Relaxed structures from a DFT study of interstitial Cu at the 90° Shockley partial in Si (Fd-3m)

They can include metastable forms and reference structures, such as a clean host or a free molecule. Learned potentials proposed many of the starting structures, and made any amorphous part.

The defect in the dipole's cell (CuSi576, charge -1), relaxed in r2SCAN:
577
Lattice="18.8602 -18.9094 0.0129 21.0645 18.9094 -0.0214 0 0 15.3992" pbc="T T T"
Si 19.639 -16.153 0.01
Si 21.826 -15.347 0.016
Si 21.736 -12.99 0.012
Si 17.265 -12.231 0.009
Si 23.921 -12.155 0.013
Si 10.54 -9.889 0.007
Si 17.248 -9.862 0.01
Si 23.902 -9.812 0.012
Si 19.476 -9.065 0.011
Si 19.515 -6.704 0.015
Si 26.14 -6.681 0.008
Si 8.261 -5.887 0.005
Si 15.068 -5.908 0.005
Si 21.742 -5.906 0.015
Si 28.353 -5.91 0.028
Si 28.426 -3.561 0.048
Si 15.17 -3.54 0.007
Si 21.848 -3.549 0.021
Si 3.686 -2.755 0.012
Si 17.443 -2.764 0.011
Si 24.076 -2.749 0.021
Si 17.735 -0.413 0.019
Si 24.295 -0.396 0.031
Si 1.094 0.395 0.018
Si 19.972 0.395 0.007
Si 26.526 0.391 0.015
Si 20.247 2.745 0.013
Si 26.924 2.732 0.028
Si 7.338 2.793 0
Si 13.74 2.893 0.019
Si 22.492 3.546 0.018
Si 15.949 3.6 0.011
Si 29.316 5.847 0.036
Si 16.013 5.935 0.01
Si 22.606 5.904 0.009
Si 31.579 6.611 -0.005
Si 18.223 6.706 0.004
Si 24.848 6.687 0.015
Si 11.643 9.069 -0.009
Si 18.249 9.052 -0.001
Si 24.886 9.051 0.003
Si 13.855 9.816 0.024
Si 20.456 9.847 -0.005
Si 27.122 9.832 0.011
Si 20.426 12.202 -0.014
Si 27.103 12.206 -0.005
Si 22.634 12.996 -0.013
Si 22.543 15.354 -0.019
Si 30.64 -2.816 0.106
Si 3.357 -0.396 0.075
Si 7.633 0.429 0.067
Si 29.222 3.466 0.077
Si 13.84 12.145 0.053
Si 13.348 0.61 0.267
Si 31.049 -0.51 0.495
Si 11.134 0.616 1.257
Si 33.324 -0.599 1.6
Si 11.723 -3.431 1.804
Si 10.573 2.868 1.761
Si 16.308 -16.166 1.917
Si 18.51 -15.358 1.932
Si 18.412 -13.002 1.93
Si 25.023 -12.954 1.923
Si 13.882 -12.276 1.929
Si 20.62 -12.204 1.934
Si 13.886 -9.882 1.923
Si 20.593 -9.847 1.933
Si 27.188 -9.809 1.909
Si 9.427 -9.052 1.936
Si 16.126 -9.076 1.936
Si 29.407 -9.084 1.927
Si 22.801 -9.042 1.937
Si 29.408 -6.763 1.935
Si 16.165 -6.698 1.941
Si 22.835 -6.692 1.938
Si 9.436 -6.645 1.924
Si 18.411 -5.916 1.942
Si 25.05 -5.904 1.933
Si 11.688 -5.833 1.866
Si 18.517 -3.552 1.949
Si 25.143 -3.553 1.94
Si 4.84 -3.533 1.941
Si 33.767 -2.877 1.899
Si 20.766 -2.756 1.946
Si 14.06 -2.707 1.911
Si 27.557 -0.412 1.937
Si 23.226 0.407 1.949
Si 37.7 0.388 1.867
Si 16.961 2.749 1.941
Si 4.076 2.763 1.929
Si 32.704 3.363 1.909
Si 19.185 3.542 1.942
Si 6.226 3.612 1.904
Si 12.707 3.73 1.923
Si 32.706 5.78 1.914
Si 19.292 5.897 1.932
Si 25.959 5.893 1.946
Si 12.73 6.038 1.932
Si 14.948 6.732 1.935
Si 21.515 6.697 1.934
Si 8.34 6.776 1.863
Si 28.254 9.04 1.941
Si 14.957 9.057 1.942
Si 21.554 9.056 1.924
Si 17.154 9.845 1.921
Si 23.777 9.85 1.926
Si 17.122 12.188 1.91
Si 23.757 12.213 1.917
Si 19.315 12.985 1.911
Si 25.981 13.011 1.921
Si 19.224 15.333 1.897
Si 21.405 16.145 1.901
Si 21.078 18.502 1.903
Si 31.599 -5.988 1.998
Si 31.592 -3.658 2.048
Si 27.357 -2.773 1.964
Si 7.064 -2.705 1.952
Si 14.53 -0.377 2.014
Si 20.988 -0.399 1.959
Si 4.489 0.417 1.993
Si 16.748 0.394 1.97
Si 30.346 2.632 2.006
Si 23.574 2.752 1.951
Si 25.853 3.526 1.967
Si 28.223 6.649 1.973
Si 6.799 -0.338 2.103
Si 29.775 0.323 2.27
Si 11.235 -0.344 3.464
Si 34.29 0.331 3.588
Si 9.465 3.689 3.696
Si 15.059 -13.024 3.848
Si 26.089 -9.062 3.843
Si 12.773 -9.043 3.841
Si 12.793 -6.642 3.822
Si 34.828 -3.611 3.847
Si 8.316 -3.392 3.849
Si 10.664 -2.653 3.752
Si 36.593 -0.417 3.755
Si 1.109 0.404 3.822
Si 26.502 0.374 3.846
Si 33.982 2.69 3.796
Si 13.678 2.782 3.831
Si 36.204 3.519 3.816
Si 9.447 6.014 3.766
Si 31.599 6.626 3.846
Si 18.238 9.034 3.842
Si 20.445 9.837 3.847
Si 20.419 12.192 3.836
Si 27.146 12.258 3.844
Si 16.026 12.957 3.843
Si 22.624 12.989 3.837
Si 22.528 15.345 3.826
Si 18.12 16.145 3.815
Si 19.643 -16.149 3.856
Si 21.829 -15.343 3.864
Si 21.73 -12.992 3.859
Si 17.282 -12.222 3.855
Si 23.922 -12.191 3.857
Si 10.543 -9.88 3.857
Si 17.26 -9.857 3.856
Si 23.89 -9.847 3.858
Si 19.485 -9.064 3.859
Si 19.523 -6.704 3.861
Si 26.097 -6.733 3.857
Si 28.312 -6.026 3.856
Si 15.055 -5.879 3.865
Si 21.748 -5.905 3.864
Si 8.326 -5.808 3.859
Si 28.337 -3.718 3.868
Si 15.129 -3.501 3.875
Si 21.854 -3.549 3.866
Si 3.663 -2.762 3.854
Si 24.081 -2.755 3.866
Si 17.422 -2.75 3.878
Si 3.341 -0.402 3.858
Si 17.705 -0.398 3.945
Si 24.283 -0.4 3.866
Si 13.43 0.422 3.905
Si 19.965 0.396 3.916
Si 20.251 2.747 3.873
Si 26.966 2.706 3.894
Si 7.293 2.896 3.856
Si 15.895 3.546 3.86
Si 22.496 3.548 3.876
Si 29.344 5.82 3.911
Si 15.99 5.896 3.858
Si 22.614 5.91 3.862
Si 18.203 6.684 3.852
Si 24.858 6.7 3.865
Si 11.639 6.779 3.853
Si 11.638 9.099 3.858
Si 24.902 9.071 3.852
Si 13.857 9.822 3.866
Si 27.144 9.868 3.858
Si 13.845 12.146 3.885
Si 30.477 -2.863 3.991
Si 29.307 3.42 3.963
Si 7.71 0.607 4.119
Si 29.907 -0.614 4.483
Si 9.911 0.61 5.124
Si 27.72 -0.597 5.574
Si 33.447 -0.424 5.621
Si 10.442 2.855 5.629
Si 11.713 -3.441 5.739
Si 33.718 -2.791 5.746
Si 37.728 0.394 5.67
Si 8.353 6.755 5.716
Si 19.23 15.343 5.74
Si 21.127 18.512 5.725
Si 16.301 -16.161 5.767
Si 18.507 -15.36 5.781
Si 18.411 -13.001 5.784
Si 25.02 -12.94 5.797
Si 13.937 -12.215 5.774
Si 20.62 -12.208 5.787
Si 20.589 -9.852 5.788
Si 13.914 -9.839 5.766
Si 27.194 -9.82 5.764
Si 9.428 -9.053 5.785
Si 16.15 -9.054 5.78
Si 22.797 -9.055 5.784
Si 29.4 -9.055 5.795
Si 9.435 -6.651 5.782
Si 16.184 -6.687 5.78
Si 22.824 -6.708 5.79
Si 29.402 -6.732 5.803
Si 31.611 -6.001 5.822
Si 18.43 -5.909 5.787
Si 25.035 -5.933 5.785
Si 11.683 -5.839 5.762
Si 18.54 -3.55 5.79
Si 25.105 -3.596 5.795
Si 4.824 -3.546 5.772
Si 27.317 -2.883 5.784
Si 20.792 -2.752 5.797
Si 7.034 -2.708 5.765
Si 14.019 -2.701 5.823
Si 21.073 -0.402 5.819
Si 4.327 0.411 5.809
Si 23.319 0.401 5.824
Si 16.94 2.744 5.792
Si 4.077 2.775 5.778
Si 23.593 2.753 5.798
Si 19.17 3.538 5.789
Si 25.867 3.527 5.802
Si 32.857 3.499 5.759
Si 6.233 3.634 5.8
Si 12.653 3.588 5.758
Si 12.697 5.935 5.765
Si 19.285 5.896 5.78
Si 25.965 5.895 5.791
Si 32.78 5.873 5.763
Si 14.913 6.691 5.778
Si 21.509 6.693 5.782
Si 28.223 6.662 5.809
Si 14.939 9.028 5.783
Si 28.255 9.049 5.784
Si 21.551 9.052 5.772
Si 17.146 9.812 5.766
Si 23.773 9.845 5.773
Si 17.13 12.153 5.75
Si 23.751 12.207 5.761
Si 19.313 12.986 5.756
Si 25.972 13.002 5.764
Si 21.416 16.149 5.75
Si 31.592 -3.679 5.86
Si 6.534 -0.372 5.876
Si 16.576 0.402 5.865
Si 30.63 2.678 5.863
Si 14.257 -0.338 5.956
Si 31.264 0.372 6.085
Si 9.816 -0.373 7.308
Si 34.545 0.365 7.518
Si 34.832 -3.639 7.64
Si 10.412 -2.683 7.595
Si 36.753 -0.411 7.621
Si 26.847 0.332 7.634
Si 9.46 3.681 7.589
Si 9.437 6.005 7.644
Si 19.641 -16.149 7.709
Si 21.828 -15.345 7.716
Si 15.069 -13.004 7.706
Si 21.736 -12.988 7.713
Si 17.29 -12.207 7.712
Si 23.921 -12.155 7.714
Si 10.549 -9.872 7.711
Si 17.264 -9.841 7.712
Si 23.902 -9.812 7.713
Si 12.785 -9.06 7.694
Si 19.49 -9.052 7.714
Si 26.109 -9.026 7.691
Si 12.817 -6.674 7.674
Si 19.528 -6.691 7.718
Si 26.138 -6.685 7.71
Si 8.262 -5.885 7.706
Si 15.073 -5.902 7.707
Si 21.758 -5.896 7.719
Si 28.351 -5.917 7.73
Si 28.408 -3.572 7.742
Si 8.189 -3.511 7.695
Si 15.173 -3.535 7.709
Si 21.872 -3.537 7.725
Si 3.688 -2.753 7.71
Si 17.449 -2.761 7.715
Si 24.111 -2.743 7.725
Si 17.742 -0.411 7.726
Si 24.498 -0.404 7.69
Si 1.107 0.401 7.709
Si 19.984 0.394 7.72
Si 20.248 2.745 7.712
Si 27.028 2.699 7.686
Si 34.016 2.694 7.684
Si 7.337 2.794 7.701
Si 13.735 2.894 7.72
Si 29.339 3.426 7.736
Si 22.493 3.544 7.714
Si 36.224 3.54 7.687
Si 15.943 3.603 7.711
Si 29.36 5.825 7.717
Si 16.009 5.938 7.707
Si 22.607 5.903 7.707
Si 31.609 6.636 7.691
Si 18.219 6.708 7.703
Si 24.848 6.687 7.708
Si 11.64 6.751 7.686
Si 11.639 9.076 7.696
Si 18.248 9.052 7.695
Si 24.887 9.053 7.7
Si 13.855 9.811 7.708
Si 27.122 9.837 7.705
Si 20.453 9.851 7.694
Si 13.844 12.137 7.723
Si 20.427 12.205 7.683
Si 27.103 12.21 7.693
Si 16.034 12.935 7.663
Si 22.634 12.999 7.687
Si 22.545 15.357 7.678
Si 18.124 16.132 7.659
Si 30.63 -2.86 7.826
Si 3.366 -0.393 7.77
Si 7.632 0.43 7.767
Si 13.341 0.611 7.969
Si 31.198 -0.607 8.245
Si 11.129 0.617 8.959
Si 33.389 -0.621 9.275
Si 11.722 -3.431 9.506
Si 10.571 2.869 9.462
Si 16.318 -16.155 9.629
Si 18.519 -15.348 9.637
Si 18.418 -12.991 9.637
Si 25.023 -12.952 9.625
Si 13.895 -12.265 9.633
Si 20.626 -12.195 9.637
Si 13.893 -9.872 9.627
Si 20.601 -9.838 9.637
Si 27.188 -9.807 9.614
Si 16.133 -9.069 9.639
Si 29.401 -9.073 9.636
Si 9.429 -9.05 9.638
Si 22.811 -9.031 9.64
Si 16.171 -6.692 9.644
Si 22.852 -6.679 9.643
Si 29.404 -6.748 9.65
Si 9.437 -6.644 9.627
Si 18.42 -5.909 9.644
Si 25.07 -5.887 9.64
Si 11.689 -5.832 9.569
Si 4.839 -3.532 9.64
Si 33.784 -2.91 9.582
Si 20.785 -2.75 9.647
Si 14.059 -2.707 9.612
Si 21.066 -0.4 9.637
Si 23.348 0.391 9.606
Si 37.743 0.4 9.572
Si 23.604 2.745 9.623
Si 4.075 2.764 9.631
Si 16.958 2.752 9.639
Si 32.74 3.38 9.611
Si 19.183 3.544 9.638
Si 25.884 3.504 9.611
Si 6.225 3.613 9.605
Si 12.704 3.731 9.624
Si 32.721 5.792 9.612
Si 19.29 5.899 9.629
Si 25.971 5.878 9.619
Si 12.729 6.039 9.632
Si 28.231 6.646 9.639
Si 14.946 6.734 9.633
Si 21.513 6.698 9.629
Si 8.339 6.778 9.566
Si 28.258 9.039 9.625
Si 14.955 9.06 9.636
Si 21.553 9.057 9.621
Si 17.155 9.84 9.618
Si 23.776 9.85 9.622
Si 17.127 12.18 9.603
Si 23.757 12.214 9.615
Si 19.317 12.986 9.607
Si 25.981 13.011 9.619
Si 19.225 15.335 9.59
Si 21.408 16.144 9.599
Si 21.107 18.504 9.599
Si 31.619 -6.049 9.683
Si 31.629 -3.741 9.73
Si 18.53 -3.546 9.65
Si 25.178 -3.532 9.652
Si 27.403 -2.751 9.678
Si 7.062 -2.705 9.652
Si 14.525 -0.377 9.712
Si 27.755 -0.406 9.697
Si 4.487 0.418 9.694
Si 16.741 0.397 9.667
Si 30.406 2.646 9.714
Si 6.798 -0.337 9.803
Si 30.021 0.316 10.01
Si 11.232 -0.344 11.164
Si 34.334 0.302 11.277
Si 36.622 -0.419 11.444
Si 9.464 3.688 11.397
Si 12.77 -9.049 11.545
Si 26.103 -9.036 11.547
Si 12.792 -6.646 11.525
Si 34.845 -3.634 11.535
Si 10.662 -2.653 11.453
Si 1.108 0.404 11.533
Si 33.973 2.65 11.502
Si 13.679 2.781 11.53
Si 22.508 3.542 11.55
Si 36.193 3.505 11.531
Si 22.618 5.906 11.549
Si 9.447 6.013 11.466
Si 31.587 6.613 11.542
Si 24.863 6.69 11.545
Si 18.237 9.034 11.543
Si 24.904 9.065 11.542
Si 20.445 9.836 11.545
Si 27.145 9.863 11.548
Si 20.418 12.19 11.534
Si 27.146 12.254 11.54
Si 16.036 12.939 11.537
Si 22.623 12.987 11.537
Si 22.526 15.343 11.527
Si 18.129 16.139 11.513
Si 19.643 -16.147 11.563
Si 21.829 -15.338 11.567
Si 15.049 -13.038 11.556
Si 21.735 -12.985 11.562
Si 17.274 -12.226 11.562
Si 23.928 -12.18 11.559
Si 10.542 -9.888 11.559
Si 17.258 -9.86 11.56
Si 23.902 -9.831 11.561
Si 19.486 -9.063 11.562
Si 19.529 -6.702 11.563
Si 26.128 -6.699 11.565
Si 15.053 -5.881 11.566
Si 21.756 -5.896 11.565
Si 28.339 -5.95 11.577
Si 8.324 -5.808 11.559
Si 28.401 -3.615 11.6
Si 15.129 -3.502 11.573
Si 21.873 -3.541 11.568
Si 8.314 -3.392 11.55
Si 3.661 -2.764 11.555
Si 17.423 -2.75 11.573
Si 24.106 -2.739 11.572
Si 3.34 -0.403 11.561
Si 17.716 -0.399 11.626
Si 24.361 -0.386 11.565
Si 13.428 0.423 11.604
Si 19.985 0.394 11.58
Si 26.6 0.4 11.561
Si 20.261 2.746 11.559
Si 26.946 2.737 11.57
Si 7.292 2.895 11.557
Si 29.255 3.47 11.605
Si 15.896 3.55 11.56
Si 29.326 5.849 11.587
Si 15.989 5.902 11.558
Si 18.204 6.685 11.552
Si 11.639 6.778 11.553
Si 11.638 9.098 11.56
Si 13.862 9.809 11.57
Si 13.854 12.128 11.591
Si 30.603 -2.898 11.668
Si 7.707 0.605 11.82
Si 30.965 -0.614 12.014
Si 9.909 0.609 12.824
Si 33.266 -0.539 13.145
Si 10.443 2.854 13.328
Si 11.712 -3.442 13.438
Si 33.734 -2.839 13.437
Si 37.707 0.376 13.39
Si 32.722 3.341 13.441
Si 8.352 6.754 13.416
Si 19.229 15.334 13.443
Si 21.113 18.508 13.434
Si 16.289 -16.179 13.476
Si 18.496 -15.366 13.487
Si 18.407 -13.007 13.486
Si 25.02 -12.94 13.497
Si 13.882 -12.283 13.479
Si 20.617 -12.207 13.488
Si 13.886 -9.886 13.467
Si 20.592 -9.849 13.488
Si 27.194 -9.823 13.464
Si 9.424 -9.057 13.484
Si 16.127 -9.081 13.48
Si 29.396 -9.058 13.494
Si 22.802 -9.043 13.484
Si 9.434 -6.654 13.481
Si 16.172 -6.706 13.479
Si 22.837 -6.692 13.49
Si 29.401 -6.736 13.506
Si 31.616 -6.041 13.537
Si 18.418 -5.92 13.484
Si 25.051 -5.898 13.488
Si 11.681 -5.841 13.461
Si 18.532 -3.558 13.485
Si 25.148 -3.551 13.502
Si 4.822 -3.55 13.472
Si 20.783 -2.755 13.488
Si 27.365 -2.78 13.518
Si 7.032 -2.709 13.466
Si 14.019 -2.702 13.52
Si 21.053 -0.403 13.494
Si 27.576 -0.44 13.518
Si 4.323 0.409 13.514
Si 23.285 0.408 13.485
Si 16.947 2.744 13.487
Si 4.077 2.773 13.479
Si 23.577 2.758 13.488
Si 19.18 3.536 13.481
Si 25.842 3.542 13.493
Si 6.232 3.633 13.499
Si 12.655 3.585 13.457
Si 32.703 5.773 13.465
Si 12.7 5.931 13.463
Si 19.289 5.895 13.477
Si 25.952 5.904 13.485
Si 14.914 6.692 13.484
Si 21.516 6.689 13.476
Si 28.209 6.669 13.504
Si 14.939 9.03 13.494
Si 21.552 9.048 13.469
Si 28.248 9.052 13.481
Si 17.147 9.811 13.469
Si 23.777 9.837 13.469
Si 17.128 12.151 13.457
Si 23.751 12.201 13.46
Si 19.313 12.98 13.456
Si 25.973 12.996 13.463
Si 21.413 16.145 13.453
Si 31.618 -3.733 13.578
Si 6.53 -0.374 13.578
Si 14.262 -0.339 13.65
Si 16.584 0.402 13.551
Si 30.31 2.62 13.563
Si 29.814 0.26 13.844
Cu 32.07 1.131 14.413
Si 9.817 -0.374 15.008
Si 34.433 0.277 15.147
Si 10.412 -2.684 15.294
Si 36.692 -0.438 15.32
Si 9.461 3.679 15.287
Si 9.439 6.003 15.342
Si 15.039 -13.046 15.404
Si 12.774 -9.074 15.391
Si 26.109 -9.024 15.388
Si 12.812 -6.684 15.371
Si 34.829 -3.633 15.362
Si 8.189 -3.512 15.394
Si 33.941 2.621 15.383
Si 36.176 3.491 15.383
Si 11.642 6.746 15.383
Si 16.029 12.94 15.369
Si 18.127 16.121 15.366
